Relaxed structures from a DFT study of HfF4 adsorbed on amorphous SiO2 with 4.1 OH per nm²

They can include metastable forms and reference structures, such as a clean host or a free molecule. Learned potentials proposed many of the starting structures, and made any amorphous part.

A slab (F4H12HfO60Si29), relaxed in r2SCAN+rVV10 with the first 34 atoms held:
106
Lattice="12.0481 0 0 -0.1842 12.0409 0 0 0 32" pbc="T T F"
H 6.495 8.504 5
H 1.397 2.37 5.221
H 5.891 4.253 5.189
H 11.44 11.547 5.236
O 0.269 11.591 5.618
O 0.771 2.226 5.933
O 8.161 3.645 6.092
H 10.633 4.226 6.212
Si 6.606 3.958 6.436
Si 6.571 8.685 6.449
Si 0.771 0.764 6.654
O 7.192 10.182 6.744
H 2.94 4.14 6.884
Si 9.444 3.98 7.027
O 5.941 2.668 7.147
O 7.549 7.546 7.092
O 5.076 8.57 7.086
O 2.237 0.405 7.21
O 6.488 5.182 7.481
O 9.145 0.083 7.704
O 11.695 0.874 7.784
O 9.067 5.368 7.81
O 3.884 10.753 7.875
O 9.703 2.679 7.951
Si 7.654 6.183 7.968
Si 7.948 10.878 8
Si 3.326 0.06 8.346
Si 10.2 1.178 8.301
Si 4.285 9.267 8.312
O 8.806 9.659 8.647
O 2.967 8.441 8.835
O 6.863 11.426 9.101
O 5.329 9.28 9.562
O 2.308 11.819 9.685
Si 3.015 4.3 8.331
O 3.02 5.896 8.457
O 4.471 1.164 8.659
Si 5.363 2.514 8.665
O 4.383 3.746 8.988
O 1.805 3.612 9.164
O 7.325 6.413 9.539
Si 2.855 7.021 9.572
O 6.532 2.62 9.799
O 10.349 1.091 9.902
Si 9.202 9.469 10.213
O 1.413 6.783 10.28
O 10.688 9.995 10.488
O 11.732 3.27 10.562
O 4.136 7.03 10.58
Si 1.3 3.317 10.677
O 9.003 7.955 10.716
Si 7.111 11.483 10.704
O 9.047 3.179 10.759
Si 10.454 2.354 10.92
Si 4.961 8.404 10.914
O 7.959 0.859 11.049
Si 7.617 2.434 10.989
Si 7.655 7.08 10.969
Si 2.014 0.288 11.142
O 8.184 10.357 11.1
O 1.962 1.924 11.216
O 0.333 11.804 11.368
O 6.409 7.998 11.488
O 1.68 4.577 11.664
O 5.871 11.307 11.725
Si 1.181 6.133 11.752
O 3.967 9.262 11.848
Si 11.424 10.59 11.8
O 7.931 6.046 12.181
O 11.708 6.152 12.347
O 0.245 9.337 12.34
O 2.775 11.632 12.263
O 10.701 1.833 12.417
O 7.14 2.773 12.502
O 1.952 7.19 12.725
O 10.345 11.23 12.847
Si 3.376 10.287 12.956
Si 1.174 8.488 13.367
Si 5.964 11.265 13.376
Si 10.321 0.686 13.5
H 8.046 10.434 13.559
Si 8.238 6.48 13.733
O 9.699 7.196 13.727
Si 7.389 1.844 13.827
Si 11.201 6.67 13.82
O 6.236 0.73 13.927
O 8.763 0.983 13.864
O 2.289 9.519 13.885
O 7.149 10.269 13.873
O 4.585 10.675 13.937
H 7.06 8.363 14.208
H 11.49 4.499 14.39
O 7.109 7.409 14.371
O 0.129 7.82 14.415
H 7.792 4.372 14.647
O 8.434 5.133 14.643
O 11.277 0.721 14.785
O 11.298 5.346 14.816
O 7.211 2.928 15.015
H 11.15 1.506 15.339
F 10.295 3.115 15.444
H 7.439 2.805 15.947
Hf 9.839 4.756 16.487
F 9.714 6.672 16.556
F 8.246 3.988 17.248
F 11.12 4.479 17.849

A slab (F4H12HfO60Si29), relaxed in r2SCAN+rVV10 with the first 34 atoms held:
106
Lattice="12.0481 0 0 -0.1842 12.0409 0 0 0 32" pbc="T T F"
H 6.495 8.504 5
H 1.397 2.37 5.221
H 5.891 4.253 5.189
H 11.44 11.547 5.236
O 0.269 11.591 5.618
O 0.771 2.226 5.933
O 8.161 3.645 6.092
H 10.633 4.226 6.212
Si 6.606 3.958 6.436
Si 6.571 8.685 6.449
Si 0.771 0.764 6.654
O 7.192 10.182 6.744
H 2.94 4.14 6.884
Si 9.444 3.98 7.027
O 5.941 2.668 7.147
O 7.549 7.546 7.092
O 5.076 8.57 7.086
O 2.237 0.405 7.21
O 6.488 5.182 7.481
O 9.145 0.083 7.704
O 11.695 0.874 7.784
O 9.067 5.368 7.81
O 3.884 10.753 7.875
O 9.703 2.679 7.951
Si 7.654 6.183 7.968
Si 7.948 10.878 8
Si 3.326 0.06 8.346
Si 10.2 1.178 8.301
Si 4.285 9.267 8.312
O 8.806 9.659 8.647
O 2.967 8.441 8.835
O 6.863 11.426 9.101
O 5.329 9.28 9.562
O 2.308 11.819 9.685
Si 3.001 4.281 8.331
O 2.966 5.875 8.479
O 4.471 1.166 8.66
Si 5.36 2.52 8.669
O 4.384 3.756 8.983
O 1.808 3.525 9.13
O 7.31 6.413 9.532
Si 2.835 7.022 9.576
O 6.514 2.626 9.826
O 10.353 1.101 9.9
Si 9.189 9.467 10.219
O 1.393 6.822 10.293
O 10.679 9.966 10.53
O 11.737 3.289 10.553
O 4.129 7.027 10.569
O 9.037 3.199 10.74
Si 1.311 3.292 10.662
O 8.984 7.955 10.709
Si 7.104 11.497 10.705
Si 10.449 2.388 10.887
Si 4.952 8.399 10.91
O 7.967 0.869 11.041
Si 7.615 2.443 11.004
Si 7.638 7.079 10.96
Si 2.006 0.263 11.146
O 8.181 10.372 11.107
O 1.934 1.891 11.221
O 0.335 11.74 11.373
O 6.401 8.003 11.485
O 1.756 4.576 11.569
Si 1.2 6.095 11.741
O 5.859 11.347 11.727
Si 11.451 10.522 11.832
O 3.973 9.252 11.863
O 7.912 6.046 12.164
O 11.736 6.076 12.342
O 2.746 11.594 12.276
O 10.673 1.84 12.38
O 0.226 9.261 12.408
O 7.194 2.761 12.543
O 1.987 7.133 12.724
O 10.422 11.198 12.929
Si 3.357 10.256 12.974
Si 10.34 0.685 13.436
Si 1.182 8.386 13.401
Si 5.935 11.302 13.38
H 8.003 10.451 13.51
Si 8.225 6.504 13.71
O 9.715 7.182 13.697
O 8.794 0.877 13.845
Si 11.182 6.531 13.817
Si 7.457 1.821 13.862
O 2.283 9.456 13.901
O 7.12 10.293 13.861
O 4.558 10.705 13.943
O 6.25 0.76 13.951
F 0.904 3.287 14.032
H 7.053 8.425 14.109
O 7.129 7.485 14.333
O 0.162 7.643 14.434
O 11.337 1.054 14.679
O 8.416 5.208 14.654
H 7.818 4.442 14.759
O 11.02 5.189 14.763
H 10.044 5.045 14.927
O 7.509 2.797 15.149
H 11.574 0.435 15.377
H 8.326 2.754 15.682
Hf 11.988 3.25 15.686
F 10.053 3.099 16.022
F 0.633 1.8 16.731
F 0.744 4.554 16.793

A slab (F4H12HfO60Si29), relaxed in r2SCAN+rVV10 with the first 34 atoms held:
106
Lattice="12.0481 0 0 -0.1842 12.0409 0 0 0 32" pbc="T T F"
H 6.495 8.504 5
H 1.397 2.37 5.221
H 5.891 4.253 5.189
H 11.44 11.547 5.236
O 0.269 11.591 5.618
O 0.771 2.226 5.933
O 8.161 3.645 6.092
H 10.633 4.226 6.212
Si 6.606 3.958 6.436
Si 6.571 8.685 6.449
Si 0.771 0.764 6.654
O 7.192 10.182 6.744
H 2.94 4.14 6.884
Si 9.444 3.98 7.027
O 5.941 2.668 7.147
O 7.549 7.546 7.092
O 5.076 8.57 7.086
O 2.237 0.405 7.21
O 6.488 5.182 7.481
O 9.145 0.083 7.704
O 11.695 0.874 7.784
O 9.067 5.368 7.81
O 3.884 10.753 7.875
O 9.703 2.679 7.951
Si 7.654 6.183 7.968
Si 7.948 10.878 8
Si 3.326 0.06 8.346
Si 10.2 1.178 8.301
Si 4.285 9.267 8.312
O 8.806 9.659 8.647
O 2.967 8.441 8.835
O 6.863 11.426 9.101
O 5.329 9.28 9.562
O 2.308 11.819 9.685
Si 3.013 4.296 8.33
O 3.006 5.891 8.467
O 4.473 1.164 8.661
Si 5.363 2.517 8.666
O 4.386 3.75 8.987
O 1.809 3.578 9.145
O 7.314 6.42 9.533
Si 2.843 7.021 9.58
O 6.532 2.623 9.806
O 10.347 1.091 9.903
Si 9.203 9.469 10.212
O 1.407 6.78 10.296
O 10.692 9.985 10.491
O 11.738 3.272 10.551
O 4.133 7.033 10.58
Si 1.308 3.311 10.665
O 8.998 7.957 10.711
Si 7.112 11.488 10.703
O 9.053 3.181 10.763
Si 10.463 2.359 10.916
Si 4.959 8.404 10.914
Si 7.621 2.442 10.992
Si 7.65 7.083 10.96
Si 2.013 0.283 11.143
O 7.955 0.864 11.06
O 8.186 10.362 11.099
O 1.953 1.914 11.216
O 0.338 11.782 11.377
O 6.408 8 11.493
O 1.713 4.57 11.628
O 5.871 11.316 11.726
Si 1.205 6.115 11.776
Si 11.423 10.575 11.808
O 3.979 9.267 11.858
O 7.934 6.037 12.154
O 2.779 11.632 12.264
O 10.718 1.83 12.41
O 11.736 6.123 12.382
O 0.219 9.322 12.379
O 7.157 2.786 12.514
O 1.977 7.214 12.702
O 10.334 11.224 12.842
Si 3.376 10.288 12.961
Si 1.183 8.473 13.374
Si 5.966 11.262 13.373
Si 10.34 0.682 13.489
H 8.026 10.371 13.472
Si 8.261 6.443 13.706
O 9.703 7.216 13.697
Si 7.407 1.845 13.823
Si 11.199 6.652 13.833
O 6.261 0.725 13.94
O 8.792 1.007 13.873
O 2.287 9.522 13.889
O 7.149 10.259 13.861
O 4.583 10.689 13.943
H 7.02 8.278 14.179
O 7.125 7.339 14.39
O 0.163 7.772 14.435
F 1.653 5.013 14.517
O 8.566 5.117 14.59
O 11.3 0.702 14.768
H 7.942 4.39 14.796
O 11.125 5.398 14.916
H 10.186 5.072 14.991
O 7.274 2.888 15.07
H 11.307 1.482 15.346
H 7.141 2.541 15.955
F 11.36 3.033 16.091
Hf 0.724 4.376 16.068
F 2.084 3.208 16.688
F 0.605 5.644 17.46

A slab (H12O60Si29), relaxed in r2SCAN+rVV10 with the first 34 atoms held:
101
Lattice="12.0481 0 0 -0.1842 12.0409 0 0 0 28" pbc="T T F"
H 6.495 8.504 5
H 1.397 2.37 5.221
H 5.891 4.253 5.189
H 11.44 11.547 5.236
O 0.269 11.591 5.618
O 0.771 2.226 5.933
O 8.161 3.645 6.092
H 10.633 4.226 6.212
Si 6.606 3.958 6.436
Si 6.571 8.685 6.449
Si 0.771 0.764 6.654
O 7.192 10.182 6.744
H 2.94 4.14 6.884
Si 9.444 3.98 7.027
O 5.941 2.668 7.147
O 7.549 7.546 7.092
O 5.076 8.57 7.086
O 2.237 0.405 7.21
O 6.488 5.182 7.481
O 9.145 0.083 7.704
O 11.695 0.874 7.784
O 9.067 5.368 7.81
O 3.884 10.753 7.875
O 9.703 2.679 7.951
Si 7.654 6.183 7.968
Si 7.948 10.878 8
Si 3.326 0.06 8.346
Si 10.2 1.178 8.301
Si 4.285 9.267 8.312
O 8.806 9.659 8.647
O 2.967 8.441 8.835
O 6.863 11.426 9.101
O 5.329 9.28 9.562
O 2.308 11.819 9.685
Si 3.016 4.297 8.329
O 3.014 5.892 8.456
O 4.472 1.164 8.66
Si 5.362 2.515 8.667
O 4.388 3.75 8.987
O 1.813 3.586 9.152
O 7.315 6.422 9.532
Si 2.849 7.019 9.572
O 6.523 2.615 9.816
O 10.337 1.092 9.903
Si 9.2 9.467 10.214
O 1.407 6.781 10.273
O 11.731 3.272 10.536
O 10.682 9.994 10.502
O 4.137 7.026 10.572
Si 1.3 3.312 10.668
O 8.997 7.956 10.711
Si 7.106 11.483 10.702
O 9.038 3.181 10.757
Si 10.452 2.369 10.904
Si 4.961 8.397 10.91
Si 7.612 2.437 11.002
Si 7.654 7.077 10.964
Si 2.006 0.279 11.142
O 7.946 0.858 11.074
O 8.183 10.361 11.103
O 1.947 1.913 11.219
O 0.326 11.788 11.371
O 6.408 7.995 11.493
O 1.692 4.572 11.639
Si 1.171 6.122 11.746
O 5.858 11.296 11.714
O 3.969 9.253 11.85
Si 11.426 10.573 11.816
O 7.935 6.025 12.148
O 11.711 6.154 12.337
O 2.759 11.615 12.267
O 10.703 1.842 12.399
O 0.23 9.323 12.371
O 7.157 2.774 12.53
O 1.966 7.178 12.706
O 10.354 11.229 12.873
Si 3.357 10.265 12.957
Si 1.163 8.443 13.374
H 7.999 10.308 13.425
Si 5.954 11.23 13.359
Si 10.343 0.698 13.477
Si 8.267 6.392 13.715
O 9.703 7.161 13.727
Si 7.402 1.822 13.831
O 7.134 10.224 13.845
O 6.267 0.69 13.927
O 8.804 1.006 13.898
Si 11.201 6.57 13.855
O 2.279 9.488 13.887
O 4.567 10.674 13.936
H 7.017 8.222 14.181
O 7.118 7.285 14.398
O 0.146 7.745 14.422
O 8.529 5.044 14.565
O 11.335 0.782 14.747
H 7.86 4.38 14.802
O 11.257 5.291 14.839
H 10.37 4.925 14.99
H 11.529 1.644 15.121
O 7.224 2.829 15.1
H 7.087 2.447 15.969
